Relaxed point defects in Mg3ZnSe4 (P-43m)

Each is one defect in a periodic cell, named by the atoms that it adds and removes. Nearby atoms may have rearranged, and its site needn't be the most stable one. Unless it was free, the lattice is the bulk crystal's, which may come from another functional.

Ca in place of one Se atom (CaMg18Se23Zn6, charge -4), relaxed in r2SCAN+rVV10:
48
Lattice="-5.8575 -5.8575 5.8575 -5.8575 5.8575 5.8575 -5.8575 0 -11.715" pbc="T T T"
Mg -8.53 0.384 -8.829
Se -10.084 4.262 -7.29
Se -10.12 -0.929 -7.19
Se -7.078 1.545 -7.086
Mg -9.107 -3.192 -5.925
Zn -5.799 -0.045 -5.771
Ca -11.589 -5.302 -5.742
Zn -11.651 0.234 -5.703
Mg -8.572 3.001 -5.709
Se -7.328 -1.509 -4.494
Se -4.33 1.352 -4.336
Se -10.134 1.596 -4.268
Se -13.292 4.26 -4.229
Se -13.164 -0.858 -4.142
Mg -11.805 -3.077 -3.297
Mg -8.742 -0.076 -2.928
Mg -2.759 -0.073 -2.801
Mg -11.656 2.972 -2.774
Mg -14.803 0.508 -2.474
Se -7.269 1.435 -1.473
Se -10.179 4.61 -1.502
Se -10.19 -1.563 -1.445
Se -4.527 -1.466 -1.432
Se -12.823 1.486 -1.142
Mg -8.808 2.964 -0.108
Zn -5.926 -0.008 0.005
Mg -8.67 -2.95 0.099
Zn -11.477 -0.12 0.07
Se -4.402 1.454 1.307
Se -7.272 4.401 1.292
Se -7.118 -1.461 1.531
Se -10.094 1.42 1.504
Se -12.994 -1.335 1.604
Mg -14.847 0.523 2.533
Mg -5.755 2.938 2.801
Mg -11.738 2.892 2.855
Mg -11.544 -2.915 3.016
Mg -8.65 -0.074 3.016
Mg -5.386 -2.928 3.378
Se -7.53 -3.958 4.198
Se -13.179 1.442 4.354
Se -7.28 1.542 4.481
Se -10.14 -1.438 4.567
Zn -7.115 4.303 4.712
Zn -11.742 -0.005 5.692
Mg -9.026 2.82 6.002
Mg -8.358 -2.835 6.292
Se -10.503 1.356 7.327

Ca in place of one Se atom (CaMg18Se23Zn6, charge -2), relaxed in r2SCAN+rVV10:
48
Lattice="-5.8575 -5.8575 5.8575 -5.8575 5.8575 5.8575 -5.8575 0 -11.715" pbc="T T T"
Mg -8.875 -0.033 -8.65
Se -7.122 1.399 -7.474
Se -10.238 4.215 -7.228
Zn -10.877 -3.332 -6.101
Zn -5.84 -0.081 -5.972
Mg -8.604 2.8 -5.93
Ca -11.413 -5.831 -5.265
Mg -8.548 -3.805 -5.243
Se -7.292 -1.522 -4.552
Se -4.381 1.31 -4.472
Se -10.213 1.425 -4.444
Se -13.369 4.171 -4.131
Mg -11.657 -2.855 -3.455
Mg -8.753 -0.097 -3.004
Mg -2.886 -0.036 -2.902
Mg -11.627 2.826 -2.855
Mg -5.727 2.8 -2.891
Mg -15.116 0.587 -2.18
Se -10.214 -1.615 -1.575
Se -7.292 1.375 -1.461
Se -10.157 4.463 -1.547
Se -4.464 -1.426 -1.425
Se -12.828 1.317 -1.298
Mg -8.758 -3.037 -0.069
Zn -11.525 -0.246 -0.013
Zn -5.869 0.009 0.011
Mg -8.783 2.9 -0.043
Se -12.971 -1.618 1.44
Se -7.398 -1.395 1.367
Se -10.243 1.39 1.421
Se -4.417 1.4 1.433
Se -7.283 4.344 1.453
Mg -14.48 0.11 2.77
Mg -6.011 -2.848 2.923
Mg -11.714 2.912 2.884
Mg -8.81 0.002 2.986
Mg -5.846 2.853 2.974
Se -4.816 -1.144 4.446
Se -7.396 -4.363 4.483
Se -10.251 -1.486 4.483
Se -12.999 1.366 4.472
Se -7.451 1.546 4.467
Zn -11.678 -0.078 5.926
Mg -8.965 2.899 5.965
Mg -8.683 -2.8 6.059
Zn -6.147 0.138 6.05
Se -10.449 1.436 7.398
Se -7.591 -1.068 7.568

Ca in place of one Se atom (CaMg18Se23Zn6), relaxed in r2SCAN+rVV10:
48
Lattice="-5.8575 -5.8575 5.8575 -5.8575 5.8575 5.8575 -5.8575 0 -11.715" pbc="T T T"
Ca -5.714 0.072 -11.183
Se -7.512 -1.647 -9.992
Mg -8.843 0.047 -8.659
Se -7.16 1.455 -7.341
Se -10.187 4.289 -7.33
Se -10.296 -1.361 -7.173
Zn -11.699 0.049 -5.788
Zn -5.906 -0.046 -5.843
Mg -8.669 2.883 -5.838
Mg -8.996 -3.167 -5.625
Se -12.918 -1.644 -4.437
Se -7.362 -1.488 -4.438
Se -4.537 1.443 -4.381
Se -10.255 1.474 -4.375
Mg -11.277 -3.11 -2.961
Mg -5.906 -2.899 -2.874
Mg -14.339 -0.257 -2.924
Mg -8.773 -0.002 -2.898
Mg -3.033 0.004 -2.896
Mg -11.7 2.866 -2.778
Se -10.261 4.516 -1.456
Se -10.244 -1.417 -1.353
Se -7.308 1.458 -1.397
Se -7.253 -4.396 -1.292
Se -4.467 -1.447 -1.344
Se -13.082 1.345 -1.325
Zn -5.881 0.038 0.017
Mg -8.829 2.96 0.005
Mg -8.814 -2.935 0.1
Zn -11.695 -0.054 0.108
Se -13.25 -1.329 1.535
Se -7.358 -1.329 1.459
Se -4.448 1.423 1.457
Se -10.312 1.477 1.481
Se -7.358 4.4 1.515
Mg -14.748 0.354 2.93
Mg -11.775 -2.852 2.989
Mg -5.985 -2.735 2.999
Mg -8.841 0.069 3.01
Mg -5.905 2.874 2.975
Se -7.388 -4.405 4.394
Se -10.316 -1.388 4.512
Se -7.345 1.445 4.551
Mg -8.812 -2.927 5.883
Zn -11.766 -0.043 5.989
Mg -8.904 2.871 5.983
Se -10.316 1.326 7.508
Zn -10.287 1.304 10.156

Ca in place of one Se atom (CaMg18Se23Zn6, charge +2), relaxed in r2SCAN+rVV10:
48
Lattice="-5.8575 -5.8575 5.8575 -5.8575 5.8575 5.8575 -5.8575 0 -11.715" pbc="T T T"
Se -7.265 -1.413 -10.216
Se -7.212 1.342 -7.418
Se -10.343 -1.619 -7.149
Mg -8.658 -3.02 -5.863
Zn -5.752 -0.026 -5.894
Zn -11.725 -0.064 -5.838
Mg -8.801 2.553 -5.779
Ca -12.304 -4.512 -4.53
Se -7.259 -1.437 -4.495
Se -4.404 1.399 -4.453
Se -10.359 1.3 -4.331
Mg -5.845 2.883 -2.977
Mg -5.823 -2.877 -2.935
Mg -8.748 -0.071 -2.898
Mg -2.886 0.011 -2.912
Mg -11.728 2.932 -2.915
Mg -12.805 -1.915 -1.902
Se -7.328 -4.378 -1.518
Se -15.699 -1.568 -1.536
Se -10.314 -1.517 -1.491
Se -13.131 1.244 -1.502
Se -10.218 4.431 -1.508
Se -4.404 -1.401 -1.447
Se -7.256 1.416 -1.449
Mg -8.795 -2.93 0.004
Zn -11.451 0.037 0.016
Zn -5.812 0.001 -0.006
Mg -8.682 2.979 -0.024
Zn -15.46 0.156 0.227
Se -13.114 -1.512 1.226
Se -7.293 -1.389 1.395
Se -10.222 1.521 1.417
Se -4.348 1.395 1.453
Se -7.201 4.457 1.453
Mg -5.967 -2.936 2.921
Mg -14.519 -0.06 2.878
Mg -8.727 0.065 2.913
Mg -5.785 2.922 2.938
Mg -3.077 -0.222 3.019
Se -10.383 -1.315 4.303
Se -7.32 -4.398 4.464
Se -7.211 1.439 4.474
Mg -8.991 -2.883 5.664
Zn -11.777 0.056 5.797
Mg -8.729 3.019 5.833
Se -7.295 -1.581 7.238
Se -10.372 1.548 7.167
Mg -8.854 0.089 8.447

Ca in place of one Se atom (CaMg18Se23Zn6, charge +4), loosely relaxed in r2SCAN+rVV10:
48
Lattice="-5.8575 -5.8575 5.8575 -5.8575 5.8575 5.8575 -5.8575 0 -11.715" pbc="T T T"
Se -7.144 1.417 -7.392
Mg -8.44 -2.459 -6.28
Mg -8.793 2.832 -5.89
Zn -5.829 -0.047 -5.824
Se -10.308 1.387 -4.519
Se -7.308 -1.366 -4.364
Se -12.981 4.519 -4.398
Mg -2.996 -0.008 -2.991
Mg -11.681 2.779 -2.958
Mg -8.841 0.107 -2.921
Mg -5.941 -2.907 -2.837
Mg -12.198 -2.306 -2.609
Se -7.337 1.625 -1.463
Se -4.49 -1.36 -1.441
Se -10.317 -1.301 -1.359
Se -13.223 1.377 -1.428
Se -10.257 4.267 -1.348
Mg -8.789 -2.861 -0.02
Zn -5.905 0.077 -0.041
Zn -11.834 0.011 0.123
Mg -8.95 2.661 0.265
Se -10.233 -4.46 1.292
Se -4.46 1.456 1.347
Se -7.333 4.458 1.293
Se -7.361 -1.318 1.376
Se -13.374 -1.388 1.548
Se -10.487 1.332 1.617
Ca -15.553 0.366 2.557
Mg -11.646 -3.031 2.683
Mg -5.922 -2.807 2.85
Mg -2.943 0.106 2.81
Mg -5.862 2.931 2.816
Mg -8.834 -0.003 2.997
Se -7.332 -4.381 4.317
Mg -13.356 -1.357 4.346
Se -4.468 -1.32 4.32
Se -13.37 1.343 4.321
Se -10.499 -1.417 4.382
Se -7.338 1.544 4.361
Zn -6.217 5.51 5.332
Zn -5.905 0.11 5.726
Mg -8.897 -2.927 5.773
Mg -8.754 3.073 5.82
Zn -11.664 0.202 5.922
Se -7.389 -1.328 7.093
Se -10.311 1.62 7.223
Mg -8.886 0.104 8.625
Se -10.217 -1.443 10.181

Ca in place of one Se atom (CaMg18Se23Zn6, charge -3, atomic moments summing to 0.3 μB), relaxed in r2SCAN+rVV10:
48
Lattice="-5.8575 -5.8575 5.8575 -5.8575 5.8575 5.8575 -5.8575 0 -11.715" pbc="T T T"
Mg -8.845 -0.012 -8.655
Se -7.124 1.449 -7.486
Se -10.208 4.208 -7.302
Zn -10.754 -3.314 -6.116
Zn -5.839 0.005 -5.952
Mg -8.605 2.836 -5.917
Ca -11.463 -5.834 -5.379
Mg -8.449 -3.782 -5.173
Se -7.269 -1.43 -4.558
Se -4.366 1.377 -4.455
Se -10.218 1.461 -4.435
Se -13.392 4.166 -4.151
Se -13.387 -1.092 -4.128
Mg -11.555 -2.934 -3.489
Mg -8.763 -0.076 -3.007
Mg -2.935 -0.052 -2.918
Mg -5.746 2.842 -2.892
Mg -11.578 2.929 -2.846
Mg -15.083 0.621 -2.179
Se -10.202 -1.605 -1.569
Se -4.516 -1.479 -1.467
Se -7.292 1.388 -1.453
Se -10.138 4.416 -1.364
Se -12.787 1.357 -1.321
Mg -8.723 -3.03 -0.081
Zn -11.538 -0.242 -0.019
Zn -5.86 -0.002 -0.017
Mg -8.772 2.839 0.056
Se -7.364 -1.4 1.371
Se -4.405 1.388 1.407
Se -13.002 -1.57 1.454
Se -10.251 1.335 1.477
Se -7.279 4.319 1.5
Mg -14.753 0.065 2.711
Mg -5.979 -2.876 2.94
Mg -11.825 2.849 2.851
Mg -8.8 -0.044 3.019
Mg -5.834 2.812 2.973
Se -7.442 -4.366 4.429
Se -4.807 -1.112 4.418
Se -13.095 1.284 4.423
Se -10.251 -1.503 4.523
Se -7.452 1.533 4.482
Zn -11.737 -0.078 5.912
Mg -8.992 2.894 5.953
Mg -8.638 -2.809 6.073
Zn -6.121 0.136 6.07
Se -10.455 1.412 7.376

Ca in place of one Se atom (CaMg18Se23Zn6, charge -1, atomic moments summing to 0.3 μB), relaxed in r2SCAN+rVV10:
48
Lattice="-5.8575 -5.8575 5.8575 -5.8575 5.8575 5.8575 -5.8575 0 -11.715" pbc="T T T"
Mg -8.764 0.035 -8.76
Se -7.193 1.372 -7.285
Se -10.148 4.24 -7.349
Zn -5.866 -0.124 -5.855
Zn -11.211 -2.994 -5.754
Mg -8.667 2.842 -5.84
Mg -8.722 -3.65 -5.223
Se -7.338 -1.54 -4.446
Se -13.111 -1.378 -4.383
Se -10.275 1.443 -4.398
Se -4.441 1.362 -4.42
Se -13.261 4.251 -4.244
Mg -11.402 -3.266 -3.068
Mg -8.801 -0.077 -2.946
Mg -2.911 0 -2.904
Mg -5.84 2.875 -2.905
Mg -14.616 0.004 -2.845
Mg -11.707 2.855 -2.802
Se -10.29 -1.528 -1.466
Se -4.432 -1.431 -1.414
Se -7.313 1.388 -1.442
Se -10.222 4.419 -1.436
Se -13.099 1.355 -1.329
Mg -8.804 -2.986 -0.005
Zn -11.709 -0.141 0.012
Zn -5.876 -0.004 -0.018
Mg -8.787 2.891 0.013
Ca -17.178 0.082 0.445
Se -7.353 -1.4 1.389
Se -10.31 1.394 1.424
Se -4.422 1.405 1.394
Se -13.134 -1.482 1.509
Se -7.291 4.38 1.472
Mg -5.899 -2.849 2.873
Mg -8.828 -0.005 2.945
Mg -14.691 0.209 2.895
Mg -5.843 2.863 2.935
Mg -11.723 2.904 2.953
Se -7.297 -4.346 4.427
Se -4.587 -1.221 4.36
Se -7.394 1.495 4.431
Se -10.301 -1.443 4.457
Se -13.066 1.401 4.525
Mg -8.782 -2.874 5.906
Zn -11.704 -0.04 5.934
Zn -5.947 0.149 5.875
Mg -8.878 2.909 5.929
Se -10.316 1.391 7.38

Ca in place of one Se atom (CaMg18Se23Zn6, charge +1, atomic moments summing to 0.3 μB), relaxed in r2SCAN+rVV10:
48
Lattice="-5.8575 -5.8575 5.8575 -5.8575 5.8575 5.8575 -5.8575 0 -11.715" pbc="T T T"
Se -7.282 -1.383 -10.221
Se -7.164 1.375 -7.415
Mg -8.784 -3.077 -6.023
Zn -5.784 -0.082 -5.88
Zn -11.735 -0.013 -5.835
Mg -8.747 2.609 -5.761
Se -7.336 -1.512 -4.554
Ca -12.139 -4.479 -4.508
Se -10.323 1.333 -4.355
Se -4.408 1.355 -4.446
Mg -5.897 -2.922 -2.959
Mg -5.816 2.884 -2.978
Mg -8.744 -0.087 -2.939
Mg -2.896 -0.001 -2.884
Mg -11.692 2.971 -2.94
Mg -12.772 -1.861 -1.865
Se -15.688 -1.556 -1.506
Se -10.263 -1.524 -1.485
Se -4.453 -1.436 -1.465
Se -13.002 1.241 -1.536
Se -7.259 1.404 -1.47
Se -10.212 4.357 -1.415
Mg -8.784 -3.002 -0.017
Zn -11.4 0.03 0.034
Zn -5.842 -0.019 -0.015
Mg -8.655 2.94 0.019
Zn -15.568 0.292 0.199
Se -13.026 -1.52 1.238
Se -7.308 -1.432 1.392
Se -4.413 1.415 1.434
Se -10.191 1.5 1.469
Se -7.195 4.459 1.478
Mg -14.709 -0.116 2.772
Mg -8.709 0.033 2.942
Mg -5.951 -2.942 2.952
Mg -3.045 -0.109 2.986
Mg -5.769 2.949 2.979
Se -10.355 -1.341 4.339
Se -13.238 1.383 4.286
Se -7.331 -4.398 4.489
Se -4.506 -1.476 4.478
Se -7.246 1.478 4.487
Mg -8.96 -2.886 5.724
Zn -11.796 0.045 5.773
Mg -8.769 3.036 5.866
Se -10.382 1.522 7.184
Se -7.271 -1.553 7.258
Mg -8.84 0.124 8.529

Ca in place of one Se atom (CaMg18Se23Zn6, charge +3, atomic moments summing to 0.2 μB), loosely relaxed in r2SCAN+rVV10:
48
Lattice="-5.8575 -5.8575 5.8575 -5.8575 5.8575 5.8575 -5.8575 0 -11.715" pbc="T T T"
Se -7.178 -1.344 -10.252
Se -7.16 1.469 -7.407
Mg -8.877 -2.713 -5.87
Zn -5.876 -0.036 -5.91
Mg -8.776 2.853 -5.906
Se -4.369 1.371 -4.604
Se -10.35 1.452 -4.494
Se -7.327 -1.334 -4.41
Mg -11.802 -2.636 -3.001
Mg -2.986 -0.012 -3.009
Mg -5.956 -2.872 -2.891
Mg -8.841 0.126 -2.94
Mg -11.747 2.825 -2.887
Se -7.328 1.63 -1.452
Se -4.493 -1.356 -1.45
Se -10.346 -1.299 -1.425
Se -10.222 4.321 -1.398
Se -13.285 1.466 -1.319
Mg -8.82 -2.852 -0.08
Zn -5.895 0.092 -0.028
Zn -11.839 0.006 0.052
Mg -8.969 2.712 0.235
Se -7.365 -1.337 1.35
Se -7.312 4.463 1.281
Se -4.445 1.447 1.393
Se -13.276 -1.447 1.536
Se -10.483 1.341 1.577
Ca -15.435 0.337 2.377
Mg -11.599 -3.073 2.703
Mg -5.861 2.953 2.841
Mg -5.917 -2.796 2.854
Mg -2.93 0.073 2.894
Mg -8.834 0.002 2.963
Se -7.372 -4.35 4.31
Mg -13.336 -1.326 4.311
Se -13.321 1.358 4.312
Se -10.478 -1.41 4.388
Se -4.495 -1.323 4.365
Se -7.357 1.547 4.354
Zn -6.215 5.625 5.427
Zn -5.931 0.116 5.749
Mg -8.892 -2.901 5.816
Mg -8.778 3.062 5.829
Zn -11.646 0.249 5.909
Se -7.387 -1.319 7.143
Se -10.27 1.585 7.287
Mg -8.814 0.079 8.743
Se -10.266 -1.406 10.25
